Relaxed surfaces of Hf12Sc7TiMo4N24 (P1)

Miller indices refer to the conventional cell with roughly a = 8.4 Å, b = 8.4 Å, c = 10.5 Å, alpha = 120.8°, beta = 120.8°, gamma = 69.1°. A slab's termination, or an adsorbate's site, needn't be the most stable one. Unless it was free, the lattice is the bulk crystal's, which may come from another functional.

A (11-1) slab (24 Hf, 8 Mo, 48 N, 14 Sc and 2 Ti atoms), relaxed in r2SCAN with the first 39 atoms held:
96
Lattice="9.4737 0 0 -4.7363 8.2256 0 0 0 28.6891" pbc="T T F"
N 0.002 4.83 11.684
N 3.105 4.927 11.749
N 6.359 4.904 11.753
Hf 1.624 3.349 12.154
Mo 4.706 3.335 12.16
Hf -1.592 3.352 12.171
N 3.104 1.776 12.564
N 6.359 1.791 12.584
N 0.005 1.873 12.672
Hf 1.544 0.32 12.989
Hf 4.741 0.32 13.01
Sc 7.914 0.309 13.027
N 4.743 6.976 13.402
N -1.644 7.071 13.458
N 1.625 7.059 13.481
Hf -3.119 5.47 13.894
Mo -0.026 5.504 13.889
Hf 3.134 5.494 13.891
N -1.631 3.911 14.316
N 1.623 3.933 14.306
N 4.738 4.007 14.374
Hf -0.023 2.436 14.783
Sc 6.288 2.432 14.782
Sc 3.199 2.455 14.755
N 4.739 0.876 15.122
N 1.634 0.961 15.171
N 7.846 0.975 15.222
Hf -1.587 7.611 15.615
Hf 1.631 7.65 15.633
Mo 4.72 7.648 15.616
N -3.114 6.06 16.023
N 3.113 6.057 16.034
N 0.003 6.142 16.095
Sc -1.543 4.546 16.48
Sc 1.535 4.576 16.465
Hf 4.74 4.571 16.47
N -0.017 2.993 16.855
N 3.113 3.083 16.904
N 6.383 3.07 16.916
N 0 3.373 7.606
Sc 8.011 2.049 7.937
Hf 4.708 1.833 8.029
Sc 1.476 2.053 7.959
N 0.005 0.498 8.278
N 3.101 0.582 8.35
N 6.363 0.582 8.306
Hf 3.104 7.327 8.828
Hf -3.107 7.346 8.853
Mo -0.012 7.421 9.004
N -1.616 5.822 9.173
N 1.598 5.83 9.167
Hf -0.005 4.366 9.343
N 4.733 5.861 9.257
Sc 3.168 4.3 9.606
Sc 6.295 4.331 9.604
N 4.711 2.67 9.934
N 1.649 2.771 10.012
N 7.849 2.781 10.007
Mo 0.05 1.217 10.508
Ti 3.12 1.192 10.459
Hf 6.311 1.229 10.476
N 3.115 7.883 10.839
N -3.088 7.883 10.861
N -0.021 7.985 10.997
Sc -1.509 6.385 11.346
Hf 4.727 6.382 11.344
Sc 1.508 6.377 11.358
Mo 4.749 1.478 17.274
Hf 1.593 1.563 17.309
Ti 7.873 1.604 17.318
N -1.635 8.199 17.749
N -0.027 0.099 17.832
N 1.655 8.224 17.754
Sc -3.207 6.721 18.136
Hf -0.021 6.716 18.138
Sc 3.211 6.713 18.14
N 4.732 5.127 18.537
N -1.612 5.248 18.669
N 1.591 5.225 18.668
Mo -0.046 3.56 18.967
Hf 6.346 3.623 19.146
Hf 3.142 3.594 19.166
N 1.616 2.079 19.474
N 7.845 2.092 19.473
N 4.744 2.162 19.509
Hf 6.302 0.631 19.732
Sc 3.158 0.625 19.809
Hf -0.003 0.678 19.807
N -3.143 7.368 20.317
N 0.013 7.357 20.265
N 3.093 7.385 20.313
Mo 4.73 5.656 20.552
Hf 1.634 5.83 20.683
Hf -1.664 5.859 20.693
N 3.201 4.612 21.075
N 6.265 4.617 21.069

A (11-1) slab (24 Hf, 8 Mo, 48 N, 14 Sc and 2 Ti atoms), relaxed in r2SCAN with the first 36 atoms held:
96
Lattice="9.4737 0 0 -4.7363 8.2256 0 0 0 28.3659" pbc="T T F"
Hf 1.624 3.349 11.772
Mo 4.706 3.335 11.779
Hf -1.592 3.352 11.79
N 3.104 1.776 12.183
N 6.359 1.791 12.203
N 0.005 1.873 12.291
Hf 1.544 0.32 12.608
Hf 4.741 0.32 12.629
Sc 7.914 0.309 12.646
N 4.743 6.976 13.021
N -1.644 7.071 13.077
N 1.625 7.059 13.1
Hf -3.119 5.47 13.513
Mo -0.026 5.504 13.508
Hf 3.134 5.494 13.51
N -1.631 3.911 13.934
N 1.623 3.933 13.924
N 4.738 4.007 13.992
Hf -0.023 2.436 14.402
Sc 6.288 2.432 14.401
Sc 3.199 2.455 14.374
N 4.739 0.876 14.741
N 1.634 0.961 14.79
N 7.846 0.975 14.841
Hf -1.587 7.611 15.233
Mo 4.72 7.648 15.235
Hf 1.631 7.65 15.251
N -3.114 6.06 15.642
N 0.003 6.142 15.714
N 3.113 6.057 15.653
Sc -1.543 4.546 16.099
Sc 1.535 4.576 16.084
Hf 4.74 4.571 16.089
N -0.017 2.993 16.474
N 3.113 3.083 16.523
N 6.383 3.07 16.535
Hf 4.714 1.86 7.648
Sc 1.534 2.002 7.638
Sc 7.96 2.003 7.611
N 0.007 0.497 7.861
N 6.381 0.587 7.928
N 3.093 0.583 7.965
Hf 3.115 7.314 8.449
Hf -3.111 7.335 8.478
Mo -0.005 7.412 8.621
N -1.587 5.807 8.779
N 1.577 5.813 8.766
N 4.736 5.849 8.853
Hf -0.001 4.39 9.12
Sc 3.166 4.29 9.189
Sc 6.306 4.318 9.179
N 4.712 2.67 9.558
N 1.65 2.772 9.629
N 7.855 2.78 9.617
Mo 0.041 1.235 10.08
Ti 3.121 1.203 10.084
Hf 6.313 1.227 10.099
N -3.101 7.881 10.485
N 3.124 7.874 10.46
N -0.022 7.988 10.615
Hf 4.729 6.346 10.965
Sc -1.517 6.392 10.967
Sc 1.52 6.383 10.98
N 0.003 4.811 11.255
N 3.105 4.906 11.347
N 6.359 4.885 11.35
Mo 4.733 1.457 16.888
Hf 1.588 1.557 16.93
Ti 7.902 1.604 16.947
N 6.39 0.003 17.382
N -0.028 0.098 17.447
N -1.643 8.197 17.379
Sc -3.203 6.732 17.767
Hf -0.023 6.742 17.752
Sc 3.208 6.727 17.766
N 4.73 5.133 18.165
N -1.605 5.238 18.268
N 1.577 5.21 18.265
Mo -0.072 3.55 18.599
Hf 6.343 3.599 18.74
Hf 3.157 3.567 18.767
N 1.628 2.084 19.087
N 4.742 2.148 19.119
N 7.829 2.087 19.093
Hf 6.325 0.61 19.374
Hf -0.004 0.682 19.442
Sc 3.13 0.595 19.46
N -3.192 7.404 19.935
N 0.012 7.361 19.871
N 3.132 7.422 19.924
Mo 4.737 5.684 20.152
Hf 1.55 5.731 20.307
Hf -1.574 5.751 20.319
N -0.013 4.516 20.636
N 3.248 4.626 20.632
N 6.221 4.625 20.631

A (10-2) slab (36 Hf, 12 Mo, 72 N, 21 Sc and 3 Ti atoms), relaxed in r2SCAN with the first 52 atoms held:
144
Lattice="8.3528 0 0 0.5997 14.4732 0 0 0 28.1854" pbc="T T F"
Ti 8.336 6.89 11.724
N 5.918 2.455 11.824
Sc 4.15 12.618 11.931
Mo 7.753 3.842 12.086
N 1.726 8.188 12.061
N 6.001 13.887 12.151
N 1.219 5.187 12.349
Sc 3.608 9.488 12.253
Hf 7.182 0.693 12.463
Hf 2.968 6.418 12.632
N 5.351 10.864 12.557
N 0.605 1.975 12.748
Hf 7.151 12.126 12.843
N 4.725 7.677 12.941
Sc 2.355 3.372 13.041
N 4.219 4.653 13.244
Mo 6.591 9.024 13.201
N 0.561 13.427 13.178
Sc 1.817 0.221 13.4
Hf 6.014 5.945 13.535
N 8.414 10.394 13.471
N 3.554 1.632 13.653
N 7.792 7.194 13.835
Hf 1.803 11.674 13.786
Hf 5.354 2.89 13.949
Hf 1.138 8.577 14.12
N 3.532 12.912 14.075
N 7.126 4.18 14.273
N 3.008 9.854 14.342
Mo 5.341 14.265 14.338
Sc 0.612 5.45 14.46
N 6.606 1.14 14.574
Hf 4.765 11.173 14.683
N 2.347 6.866 14.755
Hf 8.353 2.395 14.869
N 6.57 12.422 14.965
Hf 4.174 8.096 15.065
N 1.738 3.65 15.159
Sc 8.362 13.817 15.268
Mo 3.561 5.037 15.418
N 5.924 9.405 15.378
N 1.243 0.594 15.472
Sc 7.762 10.692 15.593
N 5.416 6.366 15.68
Hf 2.989 1.886 15.765
N 1.201 12.097 15.874
Hf 7.14 7.615 15.988
N 4.781 3.179 16.065
Ti 2.965 13.314 16.155
N 0.547 8.879 16.255
Sc 6.532 4.569 16.361
N 4.107 0.139 16.491
Sc 1.413 6.222 7.64
N 7.414 1.703 7.656
Sc 0.702 2.92 7.833
N 3.097 7.379 7.769
Mo 5.687 11.643 8.019
N 7.212 13.003 7.998
N 2.368 4.454 8.113
Hf 4.674 8.646 8.156
N 6.593 9.97 8.243
Hf 8.808 14.374 8.276
N 1.769 1.273 8.555
Hf 4.133 5.633 8.564
N 5.886 7.011 8.743
Sc 8.423 11.351 8.685
N 1.838 12.685 8.753
Mo 3.511 2.744 8.992
N 5.399 3.979 9.039
Sc 7.767 8.315 9.007
N 1.202 9.655 9.245
Hf 3.505 14.069 9.193
N 4.687 0.845 9.433
Hf 6.439 2.136 9.372
Hf 7.102 5.253 9.382
Hf 2.917 10.971 9.469
N 0.561 6.493 9.651
N 8.336 3.428 9.844
N 4.696 12.29 9.833
Mo 2.322 7.859 9.92
Sc 6.511 13.515 9.994
N 4.199 9.12 10.159
N 7.676 0.422 10.274
Hf 1.746 4.699 10.269
Hf 5.939 10.489 10.39
N 3.585 6.007 10.535
Hf 1.141 1.682 10.63
N 7.739 11.689 10.767
Sc 5.411 7.403 10.887
N 2.908 2.977 11.03
N 7.222 8.64 11.024
Mo 1.207 13.087 10.993
Sc 4.767 4.217 11.172
N 3.029 14.424 11.23
N 6.595 5.659 11.432
Hf 0.609 9.917 11.35
Hf 4.174 1.214 11.556
N 2.406 11.225 11.615
Mo 2.443 10.279 16.48
N 8.384 5.844 16.566
Sc 5.951 1.446 16.657
N 4.195 11.633 16.782
Hf 1.76 7.107 16.875
N 7.712 2.83 17.023
Hf 5.946 12.848 17.043
N 3.584 8.417 17.168
Hf 1.186 4.081 17.265
Sc 5.391 9.818 17.43
N 7.703 14.146 17.36
Mo 0.605 1.038 17.607
N 2.9 5.408 17.612
N 7.229 11.029 17.618
Sc 4.782 6.656 17.758
N 2.434 2.341 17.934
N 6.541 8.054 18.112
Hf 0.64 12.293 18.058
Hf 4.175 3.608 18.218
N 2.405 13.633 18.298
N 5.858 4.89 18.528
Hf 8.404 9.308 18.532
Hf 3.559 0.506 18.731
N 1.827 10.595 18.67
N 5.396 1.842 18.789
Mo 7.643 6.144 18.767
Sc 3.687 11.848 18.855
N 1.251 7.586 18.971
Hf 7.216 3.175 19.072
Hf 3.014 8.844 19.135
N 5.376 13.269 19.204
Hf 6.517 0.046 19.346
N 0.612 4.38 19.364
N 4.73 10.053 19.528
Sc 2.221 5.797 19.643
Mo 6.677 11.523 19.574
N 8.234 1.44 19.831
Sc 1.846 2.711 20.046
N 4.151 7.065 19.955
N 8.296 12.875 20.044
Hf 6 8.463 20.111
N 3.597 4.208 20.231
Hf 1.591 14.247 20.206
Ti 5.066 5.429 20.326
N 7.498 9.787 20.335
N 2.664 0.864 20.535

A (01-1) slab (24 Hf, 8 Mo, 48 N, 14 Sc and 2 Ti atoms), relaxed in r2SCAN with the first 36 atoms held:
96
Lattice="8.3538 0 0 2.3829 9.1883 0 0 0 28.627" pbc="T T F"
Hf 1.146 0.789 11.868
Hf 6.547 5.341 11.881
N 5.428 3.481 12.097
N 2.415 8.09 12.076
Hf 4.21 1.661 12.427
Hf 9.534 6.271 12.418
N 8.301 4.376 12.777
N 5.322 8.99 12.753
Ti 7.142 2.518 12.993
Hf 4.182 7.109 12.985
N 5.932 0.712 13.286
N 2.922 5.28 13.284
Hf 1.768 3.381 13.534
Sc 7.172 7.98 13.553
N 0.587 1.579 13.841
N 5.978 6.151 13.86
Mo 4.782 4.208 14.149
Mo 10.14 8.853 14.147
N 3.535 2.302 14.478
N 8.926 6.911 14.485
Sc 2.36 0.463 14.778
Sc 7.71 5.059 14.775
N 6.605 3.159 15.023
N 3.614 7.761 15.052
Hf 5.357 1.354 15.328
Hf 2.356 5.943 15.369
N 1.221 4.045 15.547
N 6.584 8.656 15.58
Hf 8.326 2.199 15.9
Hf 5.359 6.803 15.919
N 7.112 0.362 16.243
N 4.127 4.954 16.245
Hf 2.983 3.075 16.496
Hf 8.349 7.665 16.485
N 1.731 1.245 16.776
N 7.098 5.844 16.776
N 3.564 1.016 7.645
N 8.934 5.599 7.647
Sc 7.877 3.883 7.883
Sc 4.894 8.48 7.875
N 6.682 2.034 8.166
N 3.696 6.623 8.159
Hf 5.345 0.373 8.405
Hf 2.361 4.966 8.404
N 1.202 2.974 8.635
N 6.584 7.564 8.596
Hf 8.294 1.179 9.118
Hf 5.321 5.773 9.101
Hf 2.97 2.007 9.329
N 4.11 3.894 9.267
Hf 8.335 6.61 9.331
N 9.479 8.494 9.265
N 1.745 0.143 9.775
N 7.118 4.728 9.777
Sc 5.969 2.873 10.084
Sc 2.977 7.477 10.054
N 4.763 0.991 10.332
N 1.78 5.584 10.331
Mo 8.901 3.643 10.716
Mo 5.917 8.23 10.679
N 7.698 1.758 11.044
N 4.732 6.328 11.016
Sc 3.55 4.501 11.296
Sc 8.908 9.106 11.321
N 2.438 2.608 11.566
N 7.801 7.199 11.551
Sc 5.957 3.957 17.067
Sc 2.982 8.549 17.072
N 4.791 2.124 17.362
N 1.805 6.728 17.371
Mo 3.561 0.237 17.6
Mo 8.96 4.831 17.572
N 7.76 2.913 17.941
N 4.783 7.506 17.933
Sc 6.566 1.025 18.268
Sc 3.551 5.608 18.267
N 2.391 3.715 18.541
N 7.759 8.314 18.531
Hf 1.252 1.802 18.933
Hf 6.608 6.412 18.895
N 5.384 4.599 19.073
N 2.48 9.156 19.116
Hf 4.229 2.701 19.406
Hf 9.641 7.312 19.454
N 2.984 0.871 19.747
N 8.372 5.473 19.72
Ti 4.278 8.108 19.745
Hf 7.197 3.536 19.877
N 5.859 1.763 20.303
N 2.961 6.388 20.264
Hf 7.061 9.001 20.413
Sc 1.677 4.406 20.495
Mo 7.599 0.948 20.762
N 8.883 2.657 20.775
Mo 4.708 5.704 20.76
N 5.905 7.326 20.788

A (10-1) slab (24 Hf, 8 Mo, 48 N, 14 Sc and 2 Ti atoms), relaxed in r2SCAN with the first 36 atoms held:
96
Lattice="8.3528 0 0 -2.3817 9.1881 0 0 0 28.639" pbc="T T F"
N 5.433 3.082 11.873
N 0.053 7.676 11.866
Hf 1.192 0.3 12.161
Hf 4.17 4.902 12.158
N 0.027 2.19 12.375
N 3.02 6.779 12.401
Hf 1.777 8.622 12.738
Hf 7.175 4.052 12.766
N 2.942 1.296 13.067
N 5.933 5.881 13.079
Hf 1.784 3.18 13.31
Hf 4.8 7.749 13.291
N 5.918 0.413 13.581
N 0.551 4.997 13.617
Sc 4.78 2.32 13.876
Sc -0.565 6.884 13.884
N 3.588 4.139 14.16
N -1.776 8.735 14.159
Mo 7.753 1.502 14.479
Mo 2.359 6.055 14.499
N 6.573 3.415 14.8
N 1.172 7.998 14.786
Sc 2.355 0.629 15.089
Sc 5.381 5.214 15.097
N 1.219 2.553 15.359
N 4.224 7.123 15.356
Ti -0.017 4.346 15.632
Hf 2.972 8.957 15.653
N 4.219 1.654 15.884
N -1.139 6.212 15.88
Hf 2.968 3.495 16.2
Hf 5.971 8.08 16.22
N 7.126 0.743 16.558
N 1.726 5.321 16.553
Hf 6.014 2.645 16.763
Hf 0.607 7.202 16.76
N 6.615 4.506 7.842
Mo -0.523 2.828 7.888
Mo 2.476 7.514 7.881
N 1.306 9.138 7.882
Sc 5.462 6.251 8.148
Sc 2.506 1.666 8.156
N 1.251 3.589 8.344
N 4.219 8.213 8.371
Hf -0.056 5.395 8.777
Ti 5.28 0.746 8.854
N 4.16 2.693 8.934
N -1.207 7.326 8.913
Hf 2.911 4.521 9.219
Hf 5.889 9.132 9.205
N 7.082 1.816 9.556
N 1.757 6.438 9.557
Hf 5.899 3.655 9.714
Hf 0.55 8.283 9.745
N 1.773 0.963 10.113
N 4.757 5.55 10.107
Sc 0.608 2.847 10.359
Sc 3.598 7.43 10.367
N 4.767 0.142 10.706
N -0.609 4.763 10.706
Mo 3.602 2.061 11.063
Mo 6.551 6.691 11.075
N 2.361 3.95 11.274
N 5.331 8.569 11.27
Hf 6.537 1.204 11.549
Sc 1.188 5.79 11.562
N 4.728 4.446 17.096
N -0.646 9.034 17.1
Sc 0.626 1.743 17.313
Sc 3.615 6.337 17.318
N -0.538 3.588 17.607
N 2.427 8.18 17.623
Mo 3.629 0.901 17.984
Mo 6.644 5.479 17.973
N 2.379 2.844 18.318
N 5.373 7.41 18.312
Sc 6.554 0.131 18.577
Hf 1.167 4.726 18.555
N 5.412 1.986 18.875
N 0.044 6.577 18.888
Hf 4.194 3.835 19.309
Hf -1.188 8.448 19.312
N 0.058 1.143 19.385
N 3.011 5.719 19.364
Hf 7.199 3.008 19.536
Hf 1.83 7.64 19.542
N 5.939 4.807 20.04
N 2.95 0.217 20.061
Hf 1.823 2.192 20.241
Hf 4.784 6.8 20.234
N 0.495 3.892 20.451
N 3.46 8.46 20.488
Sc 4.648 1.133 20.778
Sc -0.746 5.73 20.785
N 3.587 2.852 21.007
N -1.8 7.444 21.001
